Relaxed crystal structures

K3Au3Sb2 (R-3m), relaxed in PBE:
{"group": "R-3m", "cell": {"a": 6.364, "c": 21.77}, "sites": [["K", "3a", 0, 0, 0], ["K", "6c", 0, 0, 0.4191], ["Au", "9d", 0.5, 0, 0.5], ["Sb", "6c", 0, 0, 0.2575]]}

K3AlSb2 (Ibam), relaxed in PBE:
{"group": "Ibam", "cell": {"a": 8.631, "b": 14.902, "c": 7.239}, "sites": [["Al", "4a", 0, 0, 0.25], ["K", "4b", 0.5, 0, 0.25], ["K", "8j", 0.3144, 0.321, 0], ["Sb", "8j", 0.1856, 0.0913, 0]]}
